Relaxed point defects in MgCdCu3In3Si4S16 (P-4)

Each is one defect in a periodic cell, named by the atoms that it adds and removes. Nearby atoms may have rearranged, and its site needn't be the most stable one. Unless it was free, the lattice is the bulk crystal's, which may come from another functional.

Cd in place of one Cu atom (Cd9Cu23In24Mg8S128Si32, charge +1), relaxed in r2SCAN:
224
Lattice="11.3265 11.3265 0 -11.3265 11.3265 0 0 0 19.4887" pbc="T T T"
Mg 0 0 0.001
Cd -2.834 2.832 -0.002
Cd 2.832 2.833 0.002
Mg -0.001 5.668 0.001
Mg 5.663 5.663 0.007
Cd -8.494 8.494 -0.002
Cd 2.829 8.497 0.005
Cd 8.493 8.494 0.002
Mg -5.659 11.328 0.001
Mg 0 11.327 0.001
Mg 5.659 11.326 0
Cd -2.83 14.156 0.005
Mg 0.001 16.986 0.001
S -4.407 7.155 1.449
S 4.407 15.497 1.448
S 1.25 1.496 1.462
S -1.251 4.167 1.457
S 1.253 7.158 1.462
S 6.921 7.154 1.463
S -6.913 9.831 1.455
S -1.251 9.83 1.454
S 4.416 9.826 1.462
S -4.416 12.827 1.463
S 1.251 12.823 1.455
S 6.913 12.822 1.456
S -6.921 15.499 1.463
S -1.253 15.495 1.461
S 1.251 18.486 1.458
S -1.25 21.156 1.461
Si 0 2.835 2.537
Si -5.657 8.492 2.526
Si 0 8.497 2.535
Si 5.667 8.488 2.538
Si -5.667 14.165 2.538
Si -0.001 14.156 2.535
Si 5.657 14.161 2.526
Si 0.001 19.818 2.537
S -1.381 1.624 3.632
S 1.374 4.038 3.64
S -7.032 7.28 3.62
S -1.378 7.283 3.625
S 4.288 7.281 3.634
S -4.269 9.702 3.607
S 1.376 9.71 3.628
S 7.041 9.705 3.63
S -7.041 12.949 3.631
S -1.375 12.944 3.629
S 4.269 12.951 3.607
S -4.287 15.372 3.633
S 1.378 15.37 3.624
S 7.032 15.374 3.619
S -1.374 18.615 3.641
S 1.381 21.029 3.632
In 0 0 4.902
In -5.663 5.663 4.927
In -0.004 5.669 4.923
In 5.663 5.663 4.93
Cu -8.485 8.488 4.934
Cu -2.83 8.495 4.939
Cu 2.829 8.497 4.94
In -5.62 11.343 4.89
In 0 11.327 4.933
In 5.62 11.31 4.89
Cu -2.83 14.156 4.94
Cu 2.829 14.158 4.939
Cu 8.484 14.165 4.934
In 0.004 16.984 4.923
Cu 2.829 2.827 4.95
Cu 8.496 8.5 4.95
S -1.624 4.303 6.242
S -7.223 9.949 6.208
S 7.223 12.704 6.209
S 1.625 18.35 6.242
S 4.047 4.294 6.256
S -4.058 7.046 6.251
S 1.604 7.043 6.25
S -1.613 9.953 6.254
S 4.045 9.952 6.258
S 9.709 9.978 6.269
S -9.708 12.676 6.269
S -4.045 12.701 6.258
S 1.612 12.7 6.254
S -1.604 15.61 6.25
S 4.058 15.607 6.25
S -4.047 18.359 6.257
Si -2.835 5.678 7.332
Si 2.828 5.676 7.327
Si -8.435 11.309 7.287
Si -2.827 11.325 7.342
Si 2.827 11.328 7.342
Si 8.436 11.344 7.288
Si -2.828 16.977 7.327
Si 2.835 16.975 7.332
S -9.76 9.955 8.316
S 9.761 12.699 8.316
S 1.45 4.45 8.415
S -4.224 4.464 8.418
S -1.459 6.884 8.427
S 4.2 6.881 8.43
S -4.202 10.103 8.427
S 1.452 10.111 8.428
S 7.106 10.144 8.436
S -7.106 12.509 8.435
S -1.452 12.543 8.427
S 4.203 12.551 8.426
S -4.199 15.773 8.43
S 1.459 15.77 8.428
S -1.45 18.204 8.415
S 4.225 18.19 8.417
Cd 0 0.001 9.745
Cu 0.012 5.683 9.735
Cu 5.663 5.663 9.734
In 8.414 8.427 9.677
In -2.825 8.501 9.748
In 2.825 8.501 9.74
Cu 0 11.327 9.745
In -8.413 14.227 9.676
In -2.825 14.152 9.741
In 2.825 14.152 9.748
Cu -0.013 16.971 9.735
In -2.9 2.913 9.813
Cu -5.663 5.663 9.756
Cu -5.644 11.314 9.755
Cu 5.643 11.339 9.755
In 2.9 19.74 9.813
S -1.182 4.219 11.055
S -4.447 7.13 11.06
S 1.223 7.127 11.063
S 6.861 7.105 11.073
S -6.875 9.874 11.075
S -1.214 9.872 11.062
S 4.444 9.864 11.062
S -4.445 12.789 11.062
S 1.214 12.782 11.062
S 6.875 12.779 11.076
S -6.862 15.548 11.073
S -1.222 15.526 11.063
S 4.447 15.523 11.06
S 1.182 18.435 11.056
S 1.371 1.569 11.175
S -1.37 21.084 11.175
Si 0.018 2.892 12.207
Si -5.65 8.498 12.167
Si 0.002 8.499 12.153
Si 5.649 8.492 12.163
Si -5.649 14.161 12.162
Si -0.002 14.154 12.152
Si 5.65 14.155 12.167
Si -0.017 19.762 12.207
S -1.351 1.618 13.221
S -7.034 7.279 13.234
S -1.377 7.281 13.233
S 4.279 7.267 13.24
S -4.281 9.724 13.24
S 1.377 9.716 13.236
S 7.025 9.704 13.248
S -7.025 12.949 13.249
S -1.376 12.938 13.236
S 4.281 12.93 13.24
S -4.278 15.386 13.239
S 1.378 15.373 13.232
S 7.035 15.375 13.233
S 1.352 21.037 13.221
S 1.38 4.105 13.282
S -1.379 18.549 13.282
Cu -2.827 2.83 14.539
Cu 2.827 19.824 14.539
In 0.001 0 14.587
Cu 2.838 2.842 14.555
In -5.663 5.663 14.559
In -0.016 5.707 14.599
In 5.664 5.663 14.562
Cu -2.83 8.498 14.55
Cu 2.831 8.497 14.55
In -5.657 11.33 14.566
In 0 11.327 14.555
In 5.657 11.323 14.566
Cu -2.832 14.156 14.55
Cu 2.829 14.156 14.55
In 0.017 16.946 14.599
Cu -2.838 19.811 14.555
S -7.289 9.954 15.85
S 7.29 12.699 15.849
S -1.622 4.289 15.858
S 4.046 4.296 15.87
S -4.044 7.037 15.856
S 1.626 7.056 15.883
S 9.702 9.948 15.858
S -1.617 9.953 15.862
S 4.043 9.951 15.865
S -9.701 12.705 15.858
S -4.043 12.702 15.865
S 1.617 12.7 15.862
S -1.625 15.597 15.883
S 4.045 15.616 15.856
S -4.046 18.357 15.87
S 1.623 18.365 15.858
Si -2.838 5.66 16.955
Si 2.835 5.67 16.967
Si -8.491 11.327 16.955
Si -2.829 11.326 16.958
Si 2.83 11.327 16.958
Si 8.492 11.327 16.955
Si -2.834 16.984 16.967
Si 2.839 16.994 16.955
S -4.174 4.405 18.027
S 1.494 4.413 18.035
S -1.499 6.912 18.027
S 4.173 6.921 18.042
S -9.831 10.076 18.029
S -4.17 10.073 18.029
S 1.495 10.075 18.036
S 7.158 10.075 18.032
S -7.157 12.579 18.033
S -1.495 12.578 18.036
S 4.17 12.58 18.029
S 9.832 12.578 18.029
S -4.172 15.733 18.042
S 1.499 15.742 18.027
S -1.494 18.241 18.035
S 4.174 18.249 18.028
Mg -5.663 5.663 19.484
Cd -2.83 8.497 19.484
Cd 2.828 14.156 19.484

Cu in place of one Cd atom (Cd7Cu25In24Mg8S128Si32, charge -1), relaxed in r2SCAN:
224
Lattice="11.3265 11.3265 0 -11.3265 11.3265 0 0 0 19.4887" pbc="T T T"
Cd -2.798 2.846 0.018
Cu 2.83 2.832 -0.001
Mg 5.591 5.594 0.036
Mg -5.659 5.666 -0.001
Cd 8.494 8.495 0.021
Mg -0.005 11.324 -0.001
Mg 5.665 11.322 0.001
Mg -11.254 11.396 0.035
Cd -2.867 14.144 0.018
Cd 2.83 14.158 0
Mg -0.003 16.995 0.001
S 1.347 1.645 1.333
S -7.01 15.344 1.333
S 6.887 7.144 1.44
S 1.241 7.158 1.441
S -6.905 9.831 1.44
S 4.403 9.826 1.449
S 6.917 12.827 1.45
S -1.254 15.489 1.449
S -1.224 21.172 1.439
S -1.245 4.199 1.47
S -4.404 7.159 1.454
S -1.26 9.831 1.454
S -4.419 12.791 1.471
S 1.251 12.821 1.457
S 4.412 15.495 1.456
S 1.259 18.49 1.45
Si 0.064 2.845 2.477
Si -5.661 8.499 2.524
Si -0.003 8.491 2.524
Si 5.652 8.485 2.526
Si -5.728 14.145 2.478
Si -0.003 14.159 2.532
Si 5.666 14.157 2.532
Si 0.01 19.832 2.526
S -1.328 1.639 3.592
S 1.394 4.065 3.634
S -7.034 7.284 3.623
S -1.37 7.287 3.635
S 4.277 7.276 3.623
S -4.293 9.703 3.635
S 1.37 9.706 3.623
S 7.03 9.697 3.621
S -7.058 12.925 3.635
S 4.292 12.947 3.628
S -1.376 12.953 3.632
S -4.336 15.352 3.592
S 1.372 15.37 3.628
S 7.039 15.365 3.631
S -1.368 18.62 3.621
S 1.386 21.041 3.622
In 0.007 0.014 4.914
Cu -2.806 2.819 4.918
Cu 2.831 2.832 4.942
In -5.662 5.666 4.929
In 0.005 5.659 4.929
Cu -8.492 8.496 4.938
Cu -2.832 8.495 4.941
Cu 2.827 8.494 4.938
Cu 8.494 8.495 4.938
In -5.668 11.331 4.929
In -0.001 11.324 4.929
In 5.666 11.322 4.929
Cu -2.859 14.172 4.918
Cu 2.831 14.158 4.938
In -5.67 16.976 4.914
In -0.003 16.994 4.928
S -1.615 4.291 6.249
S 4.049 9.954 6.25
S 9.721 9.959 6.24
S -4.048 12.699 6.25
S 1.613 12.697 6.25
S 7.289 12.696 6.236
S -1.626 15.621 6.236
S 4.05 15.619 6.249
S -4.058 18.357 6.24
S 1.614 18.363 6.25
S 4.053 4.29 6.26
S -4.049 7.035 6.255
S 1.609 7.041 6.26
S -7.272 9.949 6.26
S -1.614 9.955 6.255
S -9.716 12.7 6.26
Si -2.831 5.66 7.339
Si 2.831 5.666 7.336
Si -8.495 11.324 7.336
Si -2.832 11.33 7.339
Si 2.832 11.326 7.337
Si 8.503 11.325 7.33
Si -2.839 16.991 7.331
Si 2.832 16.99 7.337
S -4.204 4.447 8.433
S 1.461 4.45 8.432
S -1.461 6.878 8.433
S 4.202 6.881 8.431
S -9.865 10.109 8.432
S -4.202 10.113 8.434
S 1.46 10.112 8.432
S 7.127 10.113 8.423
S -7.124 12.54 8.432
S -1.458 12.543 8.432
S 4.205 12.543 8.427
S 9.87 12.542 8.427
S -4.207 15.775 8.428
S 1.459 15.773 8.427
S -1.463 18.204 8.423
S 4.203 18.205 8.431
Cu 0.002 0 9.743
In -2.829 2.829 9.743
In 2.832 2.832 9.745
Cu -5.662 5.665 9.747
Cu -0.001 5.661 9.745
Cu 5.661 5.664 9.743
In -8.492 8.497 9.747
In -2.832 8.495 9.749
In 2.829 8.493 9.747
In 8.495 8.495 9.74
Cu -5.663 11.329 9.745
Cu -0.001 11.325 9.748
Cu 5.665 11.325 9.741
In -2.834 14.16 9.743
In 2.832 14.158 9.744
Cu -0.002 16.991 9.741
S 1.216 1.459 11.057
S -1.22 4.204 11.058
S -4.446 7.124 11.066
S 1.217 7.117 11.061
S 6.88 7.122 11.055
S -6.881 9.873 11.061
S -1.217 9.866 11.066
S 4.444 9.87 11.057
S -4.443 12.786 11.058
S 1.219 12.783 11.062
S 6.88 12.784 11.058
S -6.879 15.531 11.057
S -1.217 15.533 11.058
S 4.444 15.533 11.062
S 1.219 18.446 11.057
S -1.216 21.194 11.055
Si -0.002 2.831 12.148
Si 5.661 8.494 12.145
Si -5.661 14.159 12.148
Si -0.001 14.158 12.147
Si 5.664 14.158 12.147
Si 0.003 19.822 12.146
Si -5.662 8.503 12.153
Si -0.001 8.487 12.153
S -1.375 1.612 13.229
S 1.372 4.051 13.228
S -1.365 7.271 13.249
S 4.293 7.28 13.238
S -4.298 9.72 13.248
S 7.033 9.711 13.233
S -7.035 12.939 13.229
S -1.371 12.943 13.239
S 4.295 12.943 13.24
S -4.288 15.379 13.229
S 1.368 15.374 13.239
S 7.034 15.374 13.239
S -1.369 18.606 13.234
S 1.371 21.037 13.238
S -7.03 7.291 13.253
S 1.367 9.699 13.252
Cu 2.832 2.832 14.546
Cu 8.495 8.495 14.547
In 0.005 0.005 14.56
In -5.659 5.666 14.561
In 0.014 5.656 14.575
In 5.659 5.658 14.56
Cu -8.482 8.522 14.567
Cu -2.832 8.495 14.55
Cu 2.818 8.468 14.568
In -5.677 11.333 14.575
In -0.004 11.323 14.561
In 5.666 11.325 14.56
Cu -2.833 14.162 14.55
Cu 2.831 14.158 14.55
Cu 8.496 14.155 14.55
In -0.002 16.991 14.561
S -1.612 4.276 15.866
S 4.066 4.267 15.854
S -4.035 7.033 15.868
S 1.637 6.992 15.896
S 4.038 9.949 15.857
S -7.301 9.998 15.896
S -1.629 9.958 15.868
S 9.704 9.955 15.854
S -9.729 12.723 15.854
S -4.052 12.714 15.866
S 1.619 12.7 15.861
S 7.282 12.698 15.866
S -1.619 15.618 15.866
S 4.044 15.617 15.861
S -4.041 18.362 15.854
S 1.625 18.368 15.856
Si 2.845 5.599 17.009
Si -2.821 5.653 16.96
Si -2.842 11.338 16.96
Si 2.831 11.323 16.954
Si 8.499 11.324 16.962
Si -8.508 11.391 17.008
Si -2.835 16.993 16.962
Si 2.833 16.994 16.954
S -4.162 4.406 18.039
S -1.482 6.886 18.049
S 4.198 6.906 18.018
S -9.862 10.084 18.018
S -4.182 10.105 18.049
S 1.501 10.074 18.039
S 7.16 10.068 18.035
S -1.502 12.585 18.039
S 4.168 12.576 18.032
S 9.83 12.568 18.048
S -4.167 15.75 18.048
S 1.495 15.741 18.032
S -1.497 18.249 18.035
S 4.162 18.243 18.039
S 1.647 4.318 18.156
S -7.31 12.673 18.156
Mg 0.069 5.591 19.454
Cd -8.51 8.529 19.471
Cd -2.833 8.495 19.468
Cd 2.845 8.46 19.471
Mg -5.733 11.399 19.454
